Relaxed structures from a DFT study of H2S adsorbed on α-cristobalite SiO2(101) with 4.9 Si-CH3 per nm²

They can include metastable forms and reference structures, such as a clean host or a free molecule. Learned potentials proposed many of the starting structures, and made any amorphous part.

A slab (C8H34O56SSi32), relaxed in r2SCAN+rVV10 with the first 40 atoms held:
131
Lattice="12.8567 0 0 -2.0524 12.6918 0 0 0 26" pbc="T T F"
H 7.08 2.814 5
H 3.353 5.987 5
H -0.375 9.16 5
H 8.755 12.333 5
H 1.73 0.184 5.474
H 10.859 3.357 5.474
H 7.132 6.53 5.474
H 3.405 9.703 5.474
O 5.86 1.102 6.332
O 2.133 4.275 6.332
O 11.262 7.448 6.332
O 7.535 10.621 6.332
Si 6.589 2.542 6.355
Si 2.862 5.715 6.355
Si -0.866 8.888 6.355
Si 8.264 12.061 6.355
Si 2.254 0.294 6.843
O 9.267 0.518 6.773
Si 11.383 3.467 6.843
O 5.539 3.691 6.773
Si 7.656 6.64 6.843
O 1.812 6.864 6.773
Si 3.929 9.813 6.843
O 10.941 10.037 6.773
O 0 2.816 6.898
O 9.129 5.989 6.898
O 5.402 9.162 6.898
O 1.675 12.335 6.898
Si 5.232 0.017 7.345
O 2.383 1.84 7.29
Si 1.505 3.19 7.345
O 11.512 5.013 7.29
Si 10.634 6.363 7.345
O 7.785 8.186 7.29
Si 6.907 9.536 7.345
O 4.058 11.358 7.29
O 7.806 2.577 7.414
O 4.078 5.75 7.414
O 0.351 8.923 7.414
O 9.48 12.096 7.414
Si 9.103 1.719 7.841
Si 5.376 4.893 7.841
Si 1.648 8.066 7.841
Si 10.777 11.239 7.841
O 10.408 2.672 7.865
O 6.68 5.846 7.865
O 2.954 9.018 7.866
O -0.774 12.191 7.865
O 5.272 0.634 8.841
O 1.552 3.805 8.841
O 10.676 6.98 8.841
O 6.953 10.155 8.841
O 8.891 1.12 9.321
O 5.163 4.292 9.32
O 1.437 7.474 9.326
O 10.565 10.636 9.319
Si 4.748 0.352 10.341
Si 1.026 3.528 10.341
Si 10.152 6.703 10.34
O 5.681 8.439 10.347
Si 6.426 9.871 10.339
O 0.271 2.103 10.365
O 9.41 5.271 10.367
O 1.956 11.609 10.359
O 11.013 0.586 10.811
Si 9.548 1.264 10.788
O 3.708 1.505 10.782
O 7.287 3.761 10.809
Si 5.821 4.435 10.787
O -0.008 4.693 10.766
O 3.557 6.941 10.82
Si 2.093 7.618 10.792
O 9.116 7.86 10.776
O -0.171 10.106 10.81
Si -1.635 10.785 10.785
O 5.385 11.025 10.778
O 9.699 2.814 11.23
O 5.969 5.985 11.229
O -1.48 12.337 11.218
Si 12.5 0.973 11.344
Si 8.773 4.146 11.346
Si 5.051 7.321 11.339
O 2.236 9.162 11.256
O 5.967 0.388 11.407
O 2.24 3.562 11.41
O 11.373 6.742 11.404
O 7.637 9.902 11.413
Si 1.312 10.499 11.351
O 8.584 0.506 11.837
O 4.859 3.676 11.835
O 1.131 6.854 11.847
O 10.255 10.036 11.836
Si 3.554 2.712 11.861
Si -0.178 5.886 11.853
Si 8.957 9.062 11.859
Si 5.228 12.232 11.855
C 12.414 1.535 13.099
C 8.682 4.718 13.097
C 4.975 7.919 13.081
C 1.208 11.1 13.091
H 11.57 2.216 13.225
H 7.857 5.426 13.208
H 4.215 8.7 13.153
H 0.412 11.843 13.166
H 0.459 2.057 13.421
H 9.594 5.214 13.429
H 5.919 8.342 13.425
H 2.132 11.567 13.435
C 3.382 2.102 13.588
H 11.715 4.483 13.632
C -0.369 5.249 13.569
C 8.798 8.436 13.582
C 5.051 11.613 13.58
H 2.566 1.389 13.703
H 8.013 7.688 13.686
H 4.223 10.911 13.685
H 12.257 0.682 13.763
H 8.489 3.874 13.763
H 4.692 7.109 13.757
H 0.964 10.278 13.769
H 4.305 1.607 13.896
H 0.568 4.807 13.914
H 9.741 7.978 13.891
H 5.966 11.101 13.886
H 1.729 7.452 13.971
H 3.206 2.936 14.271
H -0.636 6.054 14.259
H 8.586 9.255 14.272
H 4.884 12.443 14.27
H 2.707 8.556 15.233
S 1.743 7.625 15.306

A slab (C8H34O56SSi32), relaxed in r2SCAN+rVV10 with the first 40 atoms held:
131
Lattice="12.8567 0 0 -2.0524 12.6918 0 0 0 26" pbc="T T F"
H 7.08 2.814 5
H 3.353 5.987 5
H -0.375 9.16 5
H 8.755 12.333 5
H 1.73 0.184 5.474
H 10.859 3.357 5.474
H 7.132 6.53 5.474
H 3.405 9.703 5.474
O 5.86 1.102 6.332
O 2.133 4.275 6.332
O 11.262 7.448 6.332
O 7.535 10.621 6.332
Si 6.589 2.542 6.355
Si 2.862 5.715 6.355
Si -0.866 8.888 6.355
Si 8.264 12.061 6.355
Si 2.254 0.294 6.843
O 9.267 0.518 6.773
Si 11.383 3.467 6.843
O 5.539 3.691 6.773
Si 7.656 6.64 6.843
O 1.812 6.864 6.773
Si 3.929 9.813 6.843
O 10.941 10.037 6.773
O 0 2.816 6.898
O 9.129 5.989 6.898
O 5.402 9.162 6.898
O 1.675 12.335 6.898
Si 5.232 0.017 7.345
O 2.383 1.84 7.29
Si 1.505 3.19 7.345
O 11.512 5.013 7.29
Si 10.634 6.363 7.345
O 7.785 8.186 7.29
Si 6.907 9.536 7.345
O 4.058 11.358 7.29
O 7.806 2.577 7.414
O 4.078 5.75 7.414
O 0.351 8.923 7.414
O 9.48 12.096 7.414
Si 9.103 1.72 7.841
Si 5.375 4.893 7.841
Si 1.648 8.066 7.841
Si 10.778 11.239 7.841
O 10.408 2.672 7.866
O 6.68 5.846 7.865
O 2.953 9.018 7.865
O -0.774 12.191 7.865
O 5.274 0.633 8.841
O 1.552 3.811 8.84
O 10.674 6.976 8.843
O 6.954 10.151 8.841
O 8.893 1.125 9.326
O 5.165 4.291 9.32
O 1.437 7.466 9.321
O 10.566 10.639 9.32
Si 4.748 0.361 10.341
O 0.272 2.098 10.339
Si 1.02 3.529 10.337
Si 10.148 6.702 10.343
Si 6.426 9.878 10.341
O 9.399 5.273 10.37
O 5.67 8.454 10.368
O 1.951 11.622 10.372
O 11.011 0.594 10.825
Si 9.548 1.274 10.792
O 3.713 1.521 10.771
O 7.28 3.759 10.819
Si 5.817 4.442 10.788
O -0.019 4.684 10.774
O 3.557 6.934 10.813
Si 2.093 7.612 10.788
O 9.114 7.864 10.777
O -0.17 10.107 10.811
Si -1.635 10.785 10.787
O 5.394 11.045 10.763
O 9.692 2.819 11.247
O 5.975 5.995 11.217
O 2.244 9.162 11.228
O -1.482 12.337 11.222
Si 12.507 0.979 11.335
Si 5.044 7.321 11.345
Si 1.316 10.493 11.348
O 5.969 0.401 11.404
O 2.227 3.555 11.415
Si 8.764 4.153 11.357
O 11.367 6.737 11.409
O 7.639 9.913 11.412
O 8.584 0.514 11.847
O 4.845 3.698 11.837
O 1.128 6.855 11.836
O 10.257 10.034 11.838
Si 3.551 2.719 11.858
Si -0.176 5.889 11.854
Si 8.955 9.066 11.86
Si 5.223 12.237 11.851
C 12.442 1.579 13.077
C 8.669 4.733 13.105
C 4.959 7.882 13.101
C 1.224 11.06 13.102
H 11.677 2.354 13.155
H 7.843 5.44 13.208
H 4.124 8.573 13.226
H 0.387 11.75 13.22
H 0.53 2.011 13.409
H 9.579 5.236 13.433
H 5.866 8.392 13.427
H 2.129 11.573 13.43
C 3.396 2.087 13.579
C -0.351 5.268 13.579
C 8.783 8.444 13.583
H 4.248 10.838 13.626
C 5.028 11.597 13.566
H 2.618 1.33 13.68
H 11.675 4.571 13.688
H 7.981 7.713 13.686
H 12.174 0.767 13.756
H 8.478 3.893 13.778
H 4.789 7.029 13.762
H 1.054 10.21 13.767
H 4.342 1.637 13.888
H 0.563 4.751 13.881
H 9.714 7.965 13.895
H 5.961 11.146 13.911
H 9.226 1.049 13.969
H 3.174 2.901 14.272
H -0.51 6.098 14.27
H 8.585 9.269 14.271
H 4.767 12.402 14.257
S 9.247 1.2 15.306
H 10.274 2.061 15.254

A slab (C8H34O56SSi32), relaxed in r2SCAN+rVV10 with the first 40 atoms held:
131
Lattice="12.8567 0 0 -2.0524 12.6918 0 0 0 26" pbc="T T F"
H 7.08 2.814 5
H 3.353 5.987 5
H -0.375 9.16 5
H 8.755 12.333 5
H 1.73 0.184 5.474
H 10.859 3.357 5.474
H 7.132 6.53 5.474
H 3.405 9.703 5.474
O 5.86 1.102 6.332
O 2.133 4.275 6.332
O 11.262 7.448 6.332
O 7.535 10.621 6.332
Si 6.589 2.542 6.355
Si 2.862 5.715 6.355
Si -0.866 8.888 6.355
Si 8.264 12.061 6.355
Si 2.254 0.294 6.843
O 9.267 0.518 6.773
Si 11.383 3.467 6.843
O 5.539 3.691 6.773
Si 7.656 6.64 6.843
O 1.812 6.864 6.773
Si 3.929 9.813 6.843
O 10.941 10.037 6.773
O 0 2.816 6.898
O 9.129 5.989 6.898
O 5.402 9.162 6.898
O 1.675 12.335 6.898
Si 5.232 0.017 7.345
O 2.383 1.84 7.29
Si 1.505 3.19 7.345
O 11.512 5.013 7.29
Si 10.634 6.363 7.345
O 7.785 8.186 7.29
Si 6.907 9.536 7.345
O 4.058 11.358 7.29
O 7.806 2.577 7.414
O 4.078 5.75 7.414
O 0.351 8.923 7.414
O 9.48 12.096 7.414
Si 9.103 1.719 7.841
Si 5.376 4.893 7.841
Si 1.648 8.066 7.841
Si 10.777 11.239 7.841
O 10.408 2.672 7.865
O 6.68 5.845 7.865
O 2.954 9.018 7.866
O -0.774 12.191 7.865
O 5.272 0.632 8.842
O 1.552 3.805 8.841
O 10.676 6.98 8.841
O 6.953 10.156 8.84
O 8.892 1.119 9.321
O 5.163 4.292 9.32
O 1.437 7.472 9.326
O 10.566 10.636 9.319
Si 4.747 0.352 10.343
Si 1.025 3.529 10.341
Si 10.151 6.704 10.341
O 5.679 8.44 10.342
Si 6.424 9.871 10.338
O 0.271 2.104 10.366
O 9.409 5.272 10.369
O 1.952 11.612 10.364
O 11.013 0.586 10.812
Si 9.548 1.264 10.788
O 3.71 1.509 10.781
O 7.287 3.761 10.809
Si 5.821 4.436 10.787
O -0.008 4.694 10.765
O 3.557 6.94 10.821
Si 2.093 7.617 10.791
O 9.115 7.861 10.775
O -0.173 10.104 10.813
Si -1.636 10.786 10.786
O 5.384 11.025 10.777
O 9.699 2.814 11.23
O 5.971 5.987 11.226
O -1.479 12.338 11.218
Si 12.5 0.973 11.344
Si 8.773 4.145 11.347
Si 5.053 7.322 11.336
O 2.236 9.162 11.252
O 5.967 0.387 11.408
O 2.24 3.563 11.41
O 11.373 6.744 11.403
O 7.634 9.9 11.414
Si 1.31 10.498 11.354
O 8.584 0.505 11.836
O 4.858 3.68 11.836
O 1.132 6.855 11.847
O 10.252 10.038 11.836
Si 3.554 2.715 11.86
Si -0.178 5.887 11.852
Si 8.956 9.063 11.859
Si 5.228 12.232 11.855
C 12.415 1.536 13.1
C 8.68 4.716 13.099
C 4.982 7.923 13.077
C 1.21 11.088 13.097
H 11.569 2.215 13.227
H 7.855 5.422 13.21
H 4.216 8.699 13.151
H 0.404 11.82 13.184
H 0.458 2.062 13.42
H 9.591 5.213 13.432
H 5.925 8.354 13.414
H 2.13 11.565 13.436
C 3.381 2.1 13.586
H 11.713 4.483 13.629
C -0.373 5.251 13.569
C 8.798 8.435 13.582
C 5.053 11.613 13.581
H 2.568 1.383 13.697
H 8.013 7.687 13.687
H 4.225 10.913 13.69
H 12.262 0.683 13.764
H 8.489 3.87 13.764
H 4.709 7.113 13.756
H 0.983 10.259 13.771
H 4.306 1.608 13.895
H 0.565 4.811 13.917
H 9.741 7.976 13.889
H 5.969 11.102 13.884
H 1.747 7.428 13.966
H 3.201 2.931 14.271
H -0.643 6.055 14.256
H 8.587 9.254 14.273
H 4.889 12.444 14.27
H 2.769 8.48 15.239
S 1.759 7.599 15.301

A slab (C8H34O56SSi32), relaxed in r2SCAN+rVV10 with the first 40 atoms held:
131
Lattice="12.8567 0 0 -2.0524 12.6918 0 0 0 26" pbc="T T F"
H 7.08 2.814 5
H 3.353 5.987 5
H -0.375 9.16 5
H 8.755 12.333 5
H 1.73 0.184 5.474
H 10.859 3.357 5.474
H 7.132 6.53 5.474
H 3.405 9.703 5.474
O 5.86 1.102 6.332
O 2.133 4.275 6.332
O 11.262 7.448 6.332
O 7.535 10.621 6.332
Si 6.589 2.542 6.355
Si 2.862 5.715 6.355
Si -0.866 8.888 6.355
Si 8.264 12.061 6.355
Si 2.254 0.294 6.843
O 9.267 0.518 6.773
Si 11.383 3.467 6.843
O 5.539 3.691 6.773
Si 7.656 6.64 6.843
O 1.812 6.864 6.773
Si 3.929 9.813 6.843
O 10.941 10.037 6.773
O 0 2.816 6.898
O 9.129 5.989 6.898
O 5.402 9.162 6.898
O 1.675 12.335 6.898
Si 5.232 0.017 7.345
O 2.383 1.84 7.29
Si 1.505 3.19 7.345
O 11.512 5.013 7.29
Si 10.634 6.363 7.345
O 7.785 8.186 7.29
Si 6.907 9.536 7.345
O 4.058 11.358 7.29
O 7.806 2.577 7.414
O 4.078 5.75 7.414
O 0.351 8.923 7.414
O 9.48 12.096 7.414
Si 9.103 1.72 7.842
Si 5.376 4.893 7.841
Si 1.648 8.066 7.841
Si 10.778 11.239 7.84
O 10.408 2.672 7.866
O 6.68 5.846 7.865
O 2.953 9.019 7.865
O -0.774 12.191 7.865
O 5.273 0.633 8.841
O 1.55 3.809 8.84
O 10.675 6.978 8.841
O 6.954 10.148 8.842
O 8.895 1.126 9.328
O 5.167 4.292 9.32
O 1.437 7.468 9.322
O 10.564 10.639 9.32
Si 4.736 0.375 10.339
O 0.246 2.121 10.35
Si 1.008 3.544 10.336
Si 10.138 6.718 10.341
Si 6.417 9.892 10.341
O 9.375 5.296 10.369
O 5.645 8.477 10.38
O 1.93 11.641 10.379
O 5.396 11.076 10.745
O 11 0.601 10.849
Si 9.542 1.29 10.796
O 3.71 1.546 10.757
O 7.272 3.767 10.837
Si 5.812 4.455 10.79
O -0.02 4.713 10.758
O 3.545 6.94 10.83
Si 2.083 7.624 10.793
O 9.113 7.893 10.76
O -0.18 10.114 10.822
Si -1.642 10.798 10.788
O 9.692 2.84 11.232
O 5.972 6.011 11.207
O 2.241 9.178 11.22
O -1.483 12.354 11.206
Si 12.501 0.991 11.345
O 5.954 0.414 11.408
O 2.213 3.567 11.419
Si 8.759 4.169 11.361
O 11.35 6.747 11.414
Si 5.035 7.332 11.353
O 7.625 9.924 11.418
Si 1.307 10.503 11.352
O 4.83 3.722 11.84
O 1.109 6.881 11.842
O 10.241 10.062 11.842
Si 5.215 12.255 11.844
O 8.566 0.545 11.855
Si 3.542 2.736 11.853
Si -0.187 5.904 11.854
Si 8.947 9.082 11.856
C 12.458 1.567 13.094
C 8.684 4.747 13.109
C 4.961 7.876 13.115
C 1.221 11.06 13.109
H 11.652 2.292 13.225
H 7.827 5.412 13.237
H 0.389 11.756 13.233
H 4.105 8.537 13.261
H 0.53 2.052 13.399
H 9.578 5.295 13.409
H 5.856 8.414 13.429
H 2.13 11.564 13.439
C 3.392 2.088 13.57
C -0.358 5.263 13.571
C 8.78 8.444 13.574
H 4.262 10.808 13.589
C 5.015 11.595 13.552
H 2.609 1.337 13.668
H 11.683 4.547 13.673
H 7.98 7.71 13.669
H 12.273 0.73 13.771
H 8.564 3.901 13.79
H 4.832 7.013 13.772
H 1.044 10.207 13.768
H 4.337 1.628 13.867
H 0.566 4.765 13.872
H 9.712 7.964 13.88
H 5.957 11.176 13.913
H 9.268 0.988 13.976
H 4.71 12.384 14.242
H 3.18 2.898 14.271
H -0.537 6.084 14.269
H 8.581 9.262 14.269
S 9.64 1.304 15.231
H 8.403 1.089 15.705
